Relaxed structures from a DFT study of the C11b MoSi2(110) / 2 atomic planes of rock-salt TiN(001) / C11b MoSi2(110) junction

They can include metastable forms and reference structures, such as a clean host or a free molecule. Learned potentials proposed many of the starting structures, and made any amorphous part.

The stack (60 Mo, 24 N, 120 Si and 24 Ti atoms), relaxed in r2SCAN under constraints:
228
Lattice="9.0158 0 0 -2.5246 11.8267 0 0 0 39" pbc="T T F"
Si 1.099 0.65 6.5
Si 5.607 0.65 6.5
Mo 3.336 1.971 6.5
Mo 7.844 1.971 6.5
Si 1.065 3.292 6.5
Si 5.573 3.292 6.5
Si 3.263 4.592 6.5
Si 7.771 4.592 6.5
Mo 0.992 5.913 6.5
Mo 5.5 5.913 6.5
Si -1.279 7.235 6.5
Si 3.229 7.235 6.5
Si 0.919 8.534 6.5
Si 5.426 8.534 6.5
Mo -1.353 9.856 6.5
Mo 3.155 9.856 6.5
Si 0.884 11.177 6.5
Si 5.392 11.177 6.5
Mo 0 0 8.764
Mo 4.508 0 8.764
Si 2.237 1.321 8.764
Si 6.745 1.321 8.764
Si -0.073 2.621 8.764
Si 4.435 2.621 8.764
Mo 2.164 3.942 8.764
Mo 6.672 3.942 8.764
Si -0.107 5.264 8.764
Si 4.401 5.264 8.764
Si 2.091 6.563 8.764
Si 6.598 6.563 8.764
Mo -0.18 7.884 8.764
Mo 4.327 7.884 8.764
Si 2.056 9.206 8.764
Si 6.564 9.206 8.764
Si -0.254 10.505 8.764
Si 4.254 10.505 8.764
Si 1.102 0.648 11.042
Si 5.604 0.644 11.037
Mo 3.332 1.973 11.035
Mo 7.838 1.972 11.018
Si 1.067 3.29 11.016
Si 5.561 3.282 11.006
Si 3.266 4.596 11.023
Si 7.774 4.59 11.005
Mo 1 5.912 11.019
Mo 5.493 5.919 11.018
Si -1.282 7.241 11.013
Si 3.227 7.235 11.029
Si 0.929 8.546 11.017
Si 5.425 8.537 11.028
Mo -1.347 9.853 11.025
Mo 3.158 9.852 11.042
Si 0.884 11.177 11.037
Si 5.389 11.175 11.044
Mo 6.647 3.965 13.231
Si -0.1 5.278 13.244
Mo 0 0.001 13.283
Mo 4.505 0.002 13.312
Si 6.73 1.302 13.29
Si -0.055 2.599 13.252
Si 4.427 2.621 13.312
Mo 2.169 3.966 13.298
Si 4.405 5.255 13.307
Si 2.086 6.575 13.315
Si 6.591 6.557 13.26
Mo -0.159 7.864 13.256
Mo 4.326 7.858 13.314
Si 2.063 9.206 13.338
Si 6.553 9.228 13.28
Si -0.242 10.521 13.312
Si 2.243 1.32 13.36
Si 4.25 10.501 13.375
Si 7.805 4.51 15.313
Mo 7.83 1.973 15.389
Si -1.319 7.321 15.364
Mo -1.342 9.856 15.422
Si 5.639 3.225 15.505
Si 1.033 3.267 15.473
Si 3.221 4.677 15.536
Si 0.852 8.594 15.549
Si 5.45 8.57 15.513
Si 1.122 0.592 15.607
Si 5.608 0.625 15.595
Mo 3.334 2.07 15.614
Mo 0.877 5.921 15.621
Mo 5.605 5.88 15.625
Si 3.261 7.166 15.576
Mo 3.145 9.773 15.62
Si 5.383 11.229 15.64
Si 0.907 11.191 15.658
Ti 7.662 4.326 17.835
Ti 4.595 4.345 17.856
Ti 1.77 4.391 17.89
N 0.317 5.938 17.894
N 6.167 5.911 17.856
Ti 1.887 7.504 17.932
Ti 4.7 7.458 17.905
Ti -1.065 7.589 17.931
N 3.143 2.825 18.102
Ti 1.566 1.433 18.181
Ti 4.587 1.381 18.225
Ti 7.593 1.406 18.161
N 0.127 2.92 18.164
N 6.125 2.898 18.161
N 3.261 5.938 18.161
N 3.371 8.985 18.198
Ti 4.979 10.353 18.245
N 0.397 8.943 18.348
N 6.402 8.906 18.272
N 6.043 0.002 18.378
Ti -1.064 10.413 18.435
N -2.505 11.825 18.433
N 0.495 11.791 18.435
Ti 1.945 10.368 18.506
N 1.689 4.449 19.932
N 7.705 4.482 19.928
Ti 0.249 5.861 19.93
Ti 6.255 5.906 19.855
N 4.682 4.446 19.984
N -1.212 7.332 20.016
Ti 6.138 3.066 20.137
Ti 3.221 5.92 20.115
N 1.8 7.369 20.088
N 1.583 1.526 20.202
N 4.6 1.549 20.201
Ti 0.143 3.013 20.186
Ti 3.133 3.041 20.202
N 4.829 7.289 20.158
N 4.938 10.334 20.2
N 7.581 1.622 20.264
Ti 0.254 8.688 20.433
Ti 6.312 8.769 20.428
Ti 3.069 0.124 20.528
Ti 6.129 0.101 20.506
Ti 8.952 0.053 20.475
Ti 3.498 8.812 20.456
N -1.135 10.333 20.47
N 2.031 10.36 20.506
Mo 7.383 2.37 22.748
Si 2.809 5.04 22.722
Si 7.285 5.076 22.706
Mo 5.047 6.493 22.746
Mo -1.702 10.345 22.745
Mo 2.586 10.386 22.735
Si 0.579 3.849 22.759
Si 5.109 3.815 22.768
Si 2.743 7.696 22.848
Si 7.339 7.673 22.816
Si 4.932 9.1 22.786
Si 4.972 11.589 22.827
Si 0.668 1.172 22.892
Si 5.077 1.216 22.857
Mo 0.518 6.41 22.943
Mo 2.886 2.467 22.973
Si 0.494 8.945 23.001
Si 0.386 11.756 23.049
Si -0.542 3.119 25.004
Si 3.942 5.765 24.989
Si 6.129 7.06 25.026
Mo 3.866 8.409 25.049
Si 6.106 9.691 25.048
Mo 4.069 0.475 25.131
Mo 8.547 0.474 25.065
Si 1.756 1.841 25.111
Si 6.29 1.819 25.051
Si 3.986 3.138 25.072
Mo 1.701 4.439 25.081
Mo 6.212 4.437 25.052
Si -0.582 5.746 25.052
Si 1.639 7.039 25.084
Mo -0.665 8.403 25.109
Si 1.601 9.71 25.103
Si -0.723 10.988 25.119
Si 3.787 11.012 25.056
Si 0.634 1.149 27.347
Mo 2.879 2.468 27.346
Mo 7.384 2.467 27.328
Si 0.599 3.792 27.321
Si 5.113 3.795 27.326
Si 2.804 5.092 27.32
Si 7.308 5.089 27.327
Mo 0.523 6.414 27.338
Mo 5.034 6.414 27.321
Si 2.768 7.73 27.335
Si 7.264 7.721 27.346
Si 4.965 9.032 27.334
Mo 2.699 10.348 27.345
Mo -1.823 10.355 27.344
Si 4.927 11.671 27.341
Si 5.156 1.158 27.357
Si 0.459 9.026 27.351
Si 0.419 11.676 27.358
Mo 4.046 0.498 29.599
Mo 8.554 0.498 29.599
Si 1.775 1.819 29.599
Si 6.283 1.819 29.599
Si -0.535 3.119 29.599
Si 3.973 3.119 29.599
Mo 1.702 4.44 29.599
Mo 6.209 4.44 29.599
Si -0.569 5.761 29.599
Si 3.938 5.761 29.599
Si 1.628 7.061 29.599
Si 6.136 7.061 29.599
Mo -0.643 8.382 29.599
Mo 3.865 8.382 29.599
Si 1.594 9.704 29.599
Si 6.102 9.704 29.599
Si -0.716 11.003 29.599
Si 3.792 11.003 29.599
Si 0.637 1.148 31.863
Si 5.145 1.148 31.863
Mo 2.874 2.469 31.863
Mo 7.381 2.469 31.863
Si 0.603 3.79 31.863
Si 5.11 3.79 31.863
Si 2.8 5.09 31.863
Si 7.308 5.09 31.863
Mo 0.529 6.411 31.863
Mo 5.037 6.411 31.863
Si 2.766 7.732 31.863
Si 7.274 7.732 31.863
Si 0.456 9.032 31.863
Si 4.964 9.032 31.863
Mo -1.815 10.353 31.863
Mo 2.693 10.353 31.863
Si 0.422 11.675 31.863
Si 4.93 11.675 31.863

The stack (60 Mo, 24 N, 120 Si and 24 Ti atoms), relaxed in r2SCAN under constraints:
228
Lattice="9.0158 0 0 -2.5246 11.8267 0 0 0 39" pbc="T T F"
Si 1.099 0.65 6.5
Si 5.607 0.65 6.5
Mo 3.336 1.971 6.5
Mo 7.844 1.971 6.5
Si 1.065 3.292 6.5
Si 5.573 3.292 6.5
Si 3.263 4.592 6.5
Si 7.771 4.592 6.5
Mo 0.992 5.913 6.5
Mo 5.5 5.913 6.5
Si -1.279 7.235 6.5
Si 3.229 7.235 6.5
Si 0.919 8.534 6.5
Si 5.426 8.534 6.5
Mo -1.353 9.856 6.5
Mo 3.155 9.856 6.5
Si 0.884 11.177 6.5
Si 5.392 11.177 6.5
Mo 0 0 8.764
Mo 4.508 0 8.764
Si 2.237 1.321 8.764
Si 6.745 1.321 8.764
Si -0.073 2.621 8.764
Si 4.435 2.621 8.764
Mo 2.164 3.942 8.764
Mo 6.672 3.942 8.764
Si -0.107 5.264 8.764
Si 4.401 5.264 8.764
Si 2.091 6.563 8.764
Si 6.598 6.563 8.764
Mo -0.18 7.884 8.764
Mo 4.327 7.884 8.764
Si 2.056 9.206 8.764
Si 6.564 9.206 8.764
Si -0.254 10.505 8.764
Si 4.254 10.505 8.764
Si 1.097 0.653 11.026
Si 5.62 0.662 11.013
Mo 3.342 1.968 11.024
Mo 7.847 1.97 11.042
Si 1.062 3.291 11.049
Si 5.574 3.296 11.04
Si 3.266 4.591 11.049
Si 7.768 4.588 11.039
Mo 0.986 5.915 11.02
Mo 5.495 5.916 11.039
Si -1.293 7.222 11.007
Si 3.231 7.232 11.02
Si 0.921 8.531 11.003
Si 5.428 8.536 11.026
Mo -1.36 9.86 11.015
Mo 3.164 9.852 11.017
Si 0.882 11.182 11.009
Si 5.391 11.177 11.028
Mo -0.211 7.907 13.228
Si 2.066 9.221 13.24
Mo 2.014 11.8 13.243
Si 2.223 1.347 13.271
Si 6.755 1.324 13.329
Si 4.45 2.641 13.304
Mo 2.166 3.943 13.286
Mo 6.668 3.948 13.321
Si -0.123 5.239 13.296
Si 2.108 6.536 13.255
Si 6.583 6.559 13.323
Mo 4.329 7.911 13.31
Si 6.566 9.196 13.305
Si -0.261 10.496 13.251
Si 4.254 10.518 13.314
Mo 6.491 11.799 13.309
Si -0.073 2.623 13.388
Si 4.403 5.261 13.386
Si 0.952 8.448 15.293
Si 0.841 11.268 15.332
Mo 3.36 1.968 15.401
Mo 0.977 5.917 15.382
Si 1.123 0.694 15.511
Si 5.553 0.709 15.53
Si -1.218 7.164 15.496
Si 3.2 7.177 15.488
Si 5.394 8.628 15.545
Mo 7.842 1.89 15.601
Si 5.597 3.297 15.649
Si 7.761 4.572 15.649
Mo -1.244 9.83 15.61
Si 5.445 11.124 15.58
Si 1.06 3.326 15.704
Si 3.264 4.545 15.677
Mo 5.494 6.022 15.661
Mo 3.033 9.861 15.661
Ti 0.856 8.238 17.805
N -0.642 9.825 17.82
N 2.538 9.84 17.84
Ti 6.807 8.244 17.851
Ti 4.019 8.265 17.888
Ti -2.109 11.391 17.941
Ti 4.099 11.407 17.943
Ti 1.136 11.492 17.861
Ti 0.801 5.303 18.133
N 5.373 6.701 18.096
N 2.377 6.819 18.137
N 5.458 9.836 18.141
N 2.074 1.01 18.205
Ti 3.625 2.501 18.25
N -0.69 6.785 18.171
N 5.128 1.024 18.277
N 8.078 1.082 18.293
Ti 3.812 5.35 18.288
Ti 0.642 2.455 18.423
Ti 6.828 5.31 18.395
Ti 6.613 2.439 18.542
N -0.775 3.901 18.498
N 2.216 3.909 18.468
N 5.219 3.895 18.479
Ti -0.556 9.831 19.814
Ti 2.468 9.813 19.843
N 0.896 8.419 19.876
N 6.927 8.367 19.946
N 0.999 11.196 19.909
N 3.935 8.357 19.984
N 0.847 5.517 20.144
Ti 2.314 6.985 20.146
Ti 5.465 9.756 20.083
N 3.981 11.237 20.056
N -1.998 11.261 20.057
N 3.603 2.364 20.21
Ti -0.566 7.027 20.173
Ti 2.14 0.824 20.315
Ti 5.395 6.875 20.331
Ti 4.965 0.8 20.4
N 3.764 5.522 20.4
Ti 8.079 0.809 20.453
N 6.496 2.317 20.535
N 0.683 2.359 20.482
Ti 2.248 3.973 20.549
N 6.934 5.515 20.457
Ti 4.995 3.81 20.567
Ti -0.536 4.113 20.578
Si 3.437 0.855 22.743
Mo 1.075 2.199 22.694
Mo 3.378 6.024 22.718
Si 1.052 7.46 22.706
Si 3.227 8.747 22.723
Si -1.27 8.777 22.732
Mo 5.77 2.152 22.803
Si 3.455 3.382 22.832
Si 1.02 4.882 22.796
Mo -1.266 6.094 22.794
Si 5.514 7.571 22.823
Si -1.272 11.362 22.809
Mo 0.987 10.089 22.852
Si 3.252 11.324 22.858
Si 7.982 0.769 23.001
Si 7.869 3.513 22.994
Si 5.62 4.764 22.965
Mo 5.49 10.093 22.997
Si 2.252 2.828 25.045
Si 2.231 5.467 25.028
Si -0.089 6.788 25.02
Si 4.415 6.764 25.02
Mo 2.153 8.067 25.043
Si -0.12 9.407 25.014
Mo 2.333 0.232 25.065
Mo 6.826 0.23 25.132
Si 0.077 1.531 25.09
Si 4.569 1.5 25.055
Si 6.764 2.81 25.117
Mo 4.484 4.122 25.075
Mo 0.002 4.154 25.078
Si 6.728 5.491 25.09
Mo 6.665 8.07 25.082
Si 4.371 9.405 25.079
Si 2.075 10.705 25.054
Si 6.611 10.702 25.099
Si 3.433 0.854 27.334
Mo 1.162 2.181 27.338
Mo 5.662 2.181 27.347
Si 3.391 3.49 27.346
Si 1.095 4.806 27.344
Si 5.594 4.796 27.344
Mo -1.178 6.113 27.332
Mo 3.325 6.111 27.324
Si 1.052 7.437 27.316
Si 5.556 7.438 27.326
Si -1.253 8.739 27.328
Si 3.247 8.731 27.328
Mo 0.978 10.056 27.328
Mo 5.487 10.057 27.343
Si -1.287 11.379 27.338
Si 7.945 0.852 27.353
Si 7.905 3.502 27.35
Si 3.207 11.371 27.351
Mo 2.332 0.202 29.598
Mo 6.84 0.202 29.598
Si 0.061 1.524 29.598
Si 4.569 1.524 29.598
Si 2.259 2.823 29.598
Si 6.767 2.823 29.598
Mo -0.012 4.145 29.598
Mo 4.496 4.145 29.598
Si 2.225 5.466 29.598
Si 6.733 5.466 29.598
Si -0.085 6.766 29.598
Si 4.423 6.766 29.598
Mo 2.152 8.087 29.598
Mo 6.66 8.087 29.598
Si -0.119 9.408 29.598
Si 4.389 9.408 29.598
Si 2.079 10.708 29.598
Si 6.587 10.708 29.598
Si 3.431 0.852 31.863
Si 7.939 0.852 31.863
Mo 1.16 2.173 31.863
Mo 5.668 2.173 31.863
Si 3.397 3.495 31.863
Si 7.905 3.495 31.863
Si 1.087 4.794 31.863
Si 5.595 4.794 31.863
Mo -1.184 6.116 31.863
Mo 3.324 6.116 31.863
Si 1.053 7.437 31.863
Si 5.561 7.437 31.863
Si -1.257 8.737 31.863
Si 3.251 8.737 31.863
Mo 0.98 10.058 31.863
Mo 5.488 10.058 31.863
Si -1.291 11.379 31.863
Si 3.217 11.379 31.863

The stack (60 Mo, 24 N, 120 Si and 24 Ti atoms), relaxed in r2SCAN under constraints:
228
Lattice="9.0158 0 0 -2.5246 11.8267 0 0 0 39" pbc="T T F"
Si 1.099 0.65 6.5
Si 5.607 0.65 6.5
Mo 3.336 1.971 6.5
Mo 7.844 1.971 6.5
Si 1.065 3.292 6.5
Si 5.573 3.292 6.5
Si 3.263 4.592 6.5
Si 7.771 4.592 6.5
Mo 0.992 5.913 6.5
Mo 5.5 5.913 6.5
Si -1.279 7.235 6.5
Si 3.229 7.235 6.5
Si 0.919 8.534 6.5
Si 5.426 8.534 6.5
Mo -1.353 9.856 6.5
Mo 3.155 9.856 6.5
Si 0.884 11.177 6.5
Si 5.392 11.177 6.5
Mo 0 0 8.764
Mo 4.508 0 8.764
Si 2.237 1.321 8.764
Si 6.745 1.321 8.764
Si -0.073 2.621 8.764
Si 4.435 2.621 8.764
Mo 2.164 3.942 8.764
Mo 6.672 3.942 8.764
Si -0.107 5.264 8.764
Si 4.401 5.264 8.764
Si 2.091 6.563 8.764
Si 6.598 6.563 8.764
Mo -0.18 7.884 8.764
Mo 4.327 7.884 8.764
Si 2.056 9.206 8.764
Si 6.564 9.206 8.764
Si -0.254 10.505 8.764
Si 4.254 10.505 8.764
Si 1.1 0.648 11.041
Si 5.609 0.647 11.044
Mo 3.329 1.973 11.027
Mo 7.842 1.972 11.039
Si 1.055 3.28 11.012
Si 5.573 3.29 11.018
Si 3.264 4.587 11.008
Si 7.774 4.595 11.018
Mo 0.987 5.914 11.02
Mo 5.506 5.91 11.015
Si -1.28 7.234 11.023
Si 3.223 7.238 11.007
Si 0.916 8.538 11.024
Si 5.436 8.545 11.012
Mo -1.35 9.857 11.042
Mo 3.16 9.855 11.023
Si 0.88 11.176 11.043
Si 5.395 11.181 11.039
Si 4.407 5.276 13.242
Mo 4.345 7.862 13.239
Mo 0.002 0.006 13.327
Mo 4.505 0.005 13.291
Si 2.233 1.297 13.328
Si -0.081 2.619 13.324
Si 4.443 2.597 13.265
Mo 2.145 3.951 13.257
Mo 6.677 3.966 13.291
Si -0.1 5.254 13.303
Si 2.082 6.555 13.261
Si 6.598 6.581 13.299
Mo -0.182 7.861 13.302
Si 2.039 9.225 13.271
Si 6.573 9.208 13.318
Si 4.266 10.516 13.297
Si 6.753 1.326 13.357
Si -0.253 10.507 13.377
Si 3.305 4.539 15.345
Si 5.542 3.292 15.44
Si 3.189 7.323 15.36
Mo 3.163 9.844 15.401
Mo 3.359 1.98 15.464
Si 1.14 3.226 15.528
Si 7.724 4.691 15.521
Si 0.938 8.556 15.512
Si 5.368 8.592 15.497
Si 5.628 0.555 15.575
Mo 7.827 2.077 15.64
Mo 1.085 5.888 15.625
Mo 5.405 5.941 15.568
Si -1.252 7.179 15.561
Mo -1.356 9.771 15.598
Si 5.394 11.187 15.617
Si 1.087 0.628 15.66
Si 0.876 11.178 15.694
Ti 0.007 4.291 17.836
Ti 6.191 4.373 17.838
Ti 2.879 4.175 17.856
N 1.569 5.845 17.894
N 4.756 5.92 17.861
Ti 6.316 7.423 17.85
N 7.546 2.742 17.993
Ti 0.136 7.409 17.958
Ti 3.265 7.492 17.961
Ti 5.924 1.384 18.057
N 4.465 2.829 18.074
N 7.652 5.871 18.107
N 1.472 2.787 18.203
N -1.246 8.916 18.197
Ti -0.017 1.335 18.277
Ti 2.931 1.271 18.252
N 1.739 8.835 18.312
N 4.783 8.848 18.279
Ti 6.286 10.29 18.309
Ti 0.287 10.273 18.444
Ti 3.323 10.347 18.376
N -1.125 11.739 18.417
N 4.865 11.731 18.371
N 1.874 11.727 18.459
N 3.069 4.394 19.876
N 6.068 4.382 19.919
Ti 4.656 5.848 19.891
N 0.077 4.389 19.965
Ti 1.62 5.773 19.959
Ti 7.672 5.831 20.027
N 3.204 7.286 20.023
N 5.996 1.507 20.133
Ti 4.537 3.023 20.084
Ti 7.484 2.958 20.059
N 6.189 7.205 20.137
N 0.16 7.272 20.056
N 6.307 10.249 20.228
N 3.003 1.465 20.262
N -0.078 1.552 20.343
Ti 1.543 2.91 20.279
Ti 1.677 8.628 20.374
Ti 4.807 8.711 20.377
N 3.374 10.275 20.441
Ti 7.461 0.003 20.5
Ti 4.589 0.119 20.48
Ti -1.374 8.697 20.485
N 0.186 10.2 20.474
Ti -1.248 11.746 20.497
Si 4.066 4.942 22.642
Mo -0.36 2.216 22.696
Si 6.38 3.665 22.675
Si -0.452 4.932 22.719
Mo 6.298 6.347 22.739
Mo 3.858 10.232 22.71
Si 6.327 1.067 22.807
Si 1.838 3.738 22.761
Si -0.426 7.527 22.838
Si 4.004 7.563 22.823
Si 6.194 8.94 22.774
Mo -0.462 10.178 22.768
Si 6.234 11.428 22.815
Si 1.925 1 22.896
Mo 4.107 2.312 22.871
Mo 1.779 6.275 22.935
Si 1.754 8.797 22.976
Si 1.637 11.58 22.991
Mo 0.79 0.327 25.045
Si 7.547 1.673 25.011
Si 0.714 2.966 24.978
Si 5.234 2.995 25.007
Mo 2.962 4.287 25.045
Mo 7.465 4.287 25.009
Si 0.676 5.603 25.038
Si 5.195 5.613 24.958
Si 7.385 6.911 25.017
Mo 5.124 8.258 25.033
Si -1.655 9.538 25.037
Si 5.042 10.865 25.033
Mo 5.322 0.342 25.078
Si 3.023 1.696 25.07
Si 2.903 6.895 25.064
Mo 0.597 8.257 25.096
Si 2.86 9.564 25.074
Si 0.536 10.844 25.093
Si 1.893 1.003 27.318
Si 6.412 1.012 27.323
Mo -0.375 2.32 27.296
Mo 4.138 2.32 27.308
Si 1.858 3.645 27.292
Si 6.367 3.645 27.294
Si -0.453 4.938 27.296
Si 4.062 4.943 27.293
Mo 1.782 6.264 27.313
Mo 6.292 6.263 27.294
Si -0.494 7.574 27.324
Si 4.026 7.581 27.312
Si 1.719 8.881 27.329
Si 6.222 8.885 27.312
Mo -0.564 10.209 27.321
Mo 3.955 10.205 27.315
Si 1.678 11.532 27.328
Si 6.183 11.524 27.318
Mo 0.795 0.35 29.571
Mo 5.303 0.35 29.571
Si 3.032 1.671 29.571
Si 7.54 1.671 29.571
Si 0.722 2.971 29.571
Si 5.23 2.971 29.571
Mo 2.959 4.292 29.571
Mo 7.467 4.292 29.571
Si 0.688 5.613 29.571
Si 5.196 5.613 29.571
Si 2.886 6.913 29.571
Si 7.394 6.913 29.571
Mo 0.615 8.234 29.571
Mo 5.123 8.234 29.571
Si -1.656 9.556 29.571
Si 2.852 9.556 29.571
Si 0.542 10.855 29.571
Si 5.049 10.855 29.571
Si 1.894 1 31.836
Si 6.402 1 31.836
Mo -0.377 2.321 31.836
Mo 4.131 2.321 31.836
Si 1.86 3.642 31.836
Si 6.368 3.642 31.836
Si -0.45 4.942 31.836
Si 4.058 4.942 31.836
Mo 1.787 6.263 31.836
Mo 6.295 6.263 31.836
Si -0.484 7.585 31.836
Si 4.024 7.585 31.836
Si 1.714 8.884 31.836
Si 6.221 8.884 31.836
Mo -0.557 10.206 31.836
Mo 3.95 10.206 31.836
Si 1.679 11.527 31.836
Si 6.187 11.527 31.836

One of the parted halves (30 Mo, 24 N, 60 Si and 24 Ti atoms), relaxed in r2SCAN with the first 36 atoms held:
138
Lattice="9.0158 0 0 -2.5246 11.8267 0 0 0 39" pbc="T T F"
Si 1.099 0.65 6.5
Si 5.607 0.65 6.5
Mo 3.336 1.971 6.5
Mo 7.844 1.971 6.5
Si 1.065 3.292 6.5
Si 5.573 3.292 6.5
Si 3.263 4.592 6.5
Si 7.771 4.592 6.5
Mo 0.992 5.913 6.5
Mo 5.5 5.913 6.5
Si -1.279 7.235 6.5
Si 3.229 7.235 6.5
Si 0.919 8.534 6.5
Si 5.426 8.534 6.5
Mo -1.353 9.856 6.5
Mo 3.155 9.856 6.5
Si 0.884 11.177 6.5
Si 5.392 11.177 6.5
Mo 0 0 8.764
Mo 4.508 0 8.764
Si 2.237 1.321 8.764
Si 6.745 1.321 8.764
Si -0.073 2.621 8.764
Si 4.435 2.621 8.764
Mo 2.164 3.942 8.764
Mo 6.672 3.942 8.764
Si -0.107 5.264 8.764
Si 4.401 5.264 8.764
Si 2.091 6.563 8.764
Si 6.598 6.563 8.764
Mo -0.18 7.884 8.764
Mo 4.327 7.884 8.764
Si 2.056 9.206 8.764
Si 6.564 9.206 8.764
Si -0.254 10.505 8.764
Si 4.254 10.505 8.764
Si 1.099 0.649 11.035
Si 5.609 0.649 11.042
Mo 3.333 1.973 11.022
Mo 7.84 1.977 11.029
Si 1.056 3.284 11.018
Si 5.577 3.29 11.028
Si 3.267 4.587 11.017
Si 7.774 4.593 11.035
Mo 0.985 5.913 11.023
Mo 5.506 5.908 11.021
Si -1.284 7.231 11.033
Si 3.222 7.235 11.012
Si 0.912 8.534 11.027
Si 5.434 8.54 11.01
Mo -1.349 9.849 11.026
Mo 3.155 9.852 11.019
Si 0.881 11.174 11.039
Si 5.392 11.178 11.031
Mo 4.338 7.858 13.243
Mo 9.014 0 13.275
Si 2.231 1.308 13.304
Si 6.754 1.317 13.339
Si -0.071 2.621 13.315
Si 4.456 2.601 13.274
Mo 2.148 3.965 13.266
Mo 6.674 3.972 13.316
Si -0.105 5.256 13.333
Si 4.413 5.271 13.264
Si 2.07 6.549 13.26
Si 6.595 6.57 13.325
Mo -0.184 7.85 13.315
Si 2.026 9.218 13.269
Si 6.558 9.204 13.297
Si -0.262 10.51 13.341
Si 4.263 10.512 13.293
Mo 1.984 11.822 13.291
Si 3.179 7.309 15.336
Mo 3.344 1.98 15.441
Si 3.328 4.512 15.377
Mo 3.143 9.821 15.426
Mo 7.88 1.992 15.528
Si 5.579 3.241 15.528
Si 0.884 8.58 15.55
Si 5.378 8.607 15.515
Mo -1.399 9.824 15.5
Si 1.076 0.646 15.599
Si 5.671 0.551 15.59
Si 1.128 3.22 15.556
Si 7.717 4.636 15.606
Mo 5.399 5.944 15.631
Si -1.253 7.18 15.602
Si 5.418 11.182 15.605
Si 0.796 11.254 15.632
Mo 1.102 5.902 15.708
Ti 6.339 7.425 17.845
Ti 2.942 4.195 17.873
Ti 0.008 4.256 17.863
Ti 6.198 4.354 17.922
N 1.594 5.817 17.939
N 4.762 5.893 17.936
Ti 3.297 7.407 17.888
Ti 5.944 1.452 18.002
Ti 0.147 7.361 17.957
Ti 0.356 10.244 18.026
Ti 3.37 10.363 18.039
Ti -0.054 1.339 18.149
Ti 2.931 1.294 18.069
N 4.518 2.903 18.248
Ti 6.381 10.313 18.165
N 1.465 2.782 18.251
N 7.53 2.828 18.308
N 7.68 5.85 18.258
N 1.793 8.781 18.272
N 4.823 8.843 18.256
N -1.101 11.723 18.3
N 4.868 11.751 18.3
N -1.205 8.849 18.35
N 1.905 11.751 18.379
Ti 1.654 5.821 19.912
Ti 4.671 5.839 19.905
Ti 4.516 2.927 20.125
N 3.091 4.392 20.13
Ti 7.668 5.839 20.108
N 3.236 7.284 20.104
Ti 1.798 8.754 20.144
Ti 1.519 2.892 20.152
Ti 7.52 2.889 20.185
N 0.097 4.366 20.227
N 6.082 4.38 20.186
N 0.245 7.29 20.217
N 6.218 7.297 20.249
Ti -1.206 8.786 20.221
Ti 4.796 8.764 20.151
Ti -1.105 11.736 20.24
Ti 1.899 11.754 20.238
Ti 4.886 11.757 20.228
N -0.042 1.397 20.326
N 2.969 1.417 20.297
N 5.966 1.417 20.325
N 0.347 10.259 20.344
N 3.347 10.255 20.31
N 6.349 10.27 20.333

One of the parted halves (30 Mo and 60 Si atoms), relaxed in r2SCAN with the first 36 atoms held:
90
Lattice="9.0158 0 0 -2.5246 11.8267 0 0 0 39" pbc="T T F"
Mo 0.795 0.35 29.571
Mo 5.303 0.35 29.571
Si 3.032 1.671 29.571
Si 7.54 1.671 29.571
Si 0.722 2.971 29.571
Si 5.23 2.971 29.571
Mo 2.959 4.292 29.571
Mo 7.467 4.292 29.571
Si 0.688 5.613 29.571
Si 5.196 5.613 29.571
Si 2.886 6.913 29.571
Si 7.394 6.913 29.571
Mo 0.615 8.234 29.571
Mo 5.123 8.234 29.571
Si -1.656 9.556 29.571
Si 2.852 9.556 29.571
Si 0.542 10.855 29.571
Si 5.049 10.855 29.571
Si 1.894 1 31.836
Si 6.402 1 31.836
Mo -0.377 2.321 31.836
Mo 4.131 2.321 31.836
Si 1.86 3.642 31.836
Si 6.368 3.642 31.836
Si -0.45 4.942 31.836
Si 4.058 4.942 31.836
Mo 1.787 6.263 31.836
Mo 6.295 6.263 31.836
Si -0.484 7.585 31.836
Si 4.024 7.585 31.836
Si 1.714 8.884 31.836
Si 6.221 8.884 31.836
Mo -0.557 10.206 31.836
Mo 3.95 10.206 31.836
Si 1.679 11.527 31.836
Si 6.187 11.527 31.836
Si 1.869 0.985 22.785
Si 6.377 0.985 22.785
Si 1.886 3.661 22.784
Si 6.394 3.66 22.784
Si -0.476 4.928 22.784
Si 4.032 4.928 22.784
Si -0.459 7.602 22.786
Si 4.049 7.602 22.785
Si 1.689 8.87 22.786
Si 6.196 8.87 22.785
Si 1.705 11.545 22.785
Si 6.214 11.545 22.784
Mo -0.376 2.323 22.873
Mo 4.132 2.322 22.873
Mo 1.786 6.267 22.873
Mo 6.294 6.265 22.873
Mo -0.557 10.206 22.873
Mo 3.951 10.208 22.872
Si 3.036 1.675 25.024
Si 7.544 1.675 25.024
Si 0.719 2.97 25.023
Si 5.227 2.97 25.023
Si 0.691 5.617 25.024
Si 5.199 5.617 25.024
Si 2.882 6.913 25.024
Si 7.39 6.912 25.024
Si -1.653 9.559 25.024
Si 2.855 9.559 25.024
Si 0.539 10.855 25.024
Si 5.047 10.855 25.023
Mo 0.796 0.351 25.071
Mo 5.304 0.351 25.071
Mo 2.959 4.294 25.071
Mo 7.467 4.294 25.071
Mo 0.615 8.236 25.072
Mo 5.123 8.236 25.071
Si 1.9 1.003 27.305
Si 6.408 1.003 27.305
Mo -0.377 2.322 27.319
Mo 4.131 2.322 27.319
Si 1.854 3.64 27.305
Si 6.362 3.64 27.305
Si -0.444 4.945 27.305
Si 4.064 4.946 27.305
Mo 1.787 6.264 27.319
Mo 6.295 6.264 27.319
Si -0.49 7.582 27.305
Si 4.018 7.582 27.305
Si 1.72 8.888 27.305
Si 6.228 8.888 27.305
Mo -0.557 10.206 27.319
Mo 3.951 10.206 27.319
Si 1.674 11.524 27.305
Si 6.182 11.525 27.305
